Relaxed crystal structures

NaGe3P3 (Pmc21), relaxed in PBE:
{"group": "Pmc2_1", "cell": {"a": 3.666, "b": 8.509, "c": 10.526}, "sites": [["Na", "2a", 0, 0.131, 0], ["Ge", "2a", 0, 0.2064, 0.2856], ["Ge", "2a", 0, 0.5015, 0.8525], ["Ge", "2b", 0.5, 0.319, 0.5862], ["P", "2a", 0, 0.2724, 0.722], ["P", "2b", 0.5, 0.1306, 0.4235], ["P", "2b", 0.5, 0.4318, 0.9891]]}

NaZnP (P63/mmc), relaxed in PBE:
{"group": "P6_3/mmc", "cell": {"a": 4.042, "c": 8.733}, "sites": [["Na", "2a", 0, 0, 0], ["Zn", "2d", "1/3", "2/3", 0.75], ["P", "2c", "1/3", "2/3", 0.25]]}

NaInTe2 (I4/mcm), relaxed in PBE:
{"group": "I4/mcm", "cell": {"a": 8.418, "c": 7.274}, "sites": [["Na", "4a", 0, 0, 0.25], ["In", "4b", 0, 0.5, 0.25], ["Te", "8h", 0.1848, 0.6848, 0]]}

NaLaTe2 (R-3m), relaxed in PBE:
{"group": "R-3m", "cell": {"a": 4.651, "c": 22.529}, "sites": [["Na", "3a", 0, 0, 0], ["La", "3b", 0, 0, 0.5], ["Te", "6c", 0, 0, 0.2471]]}
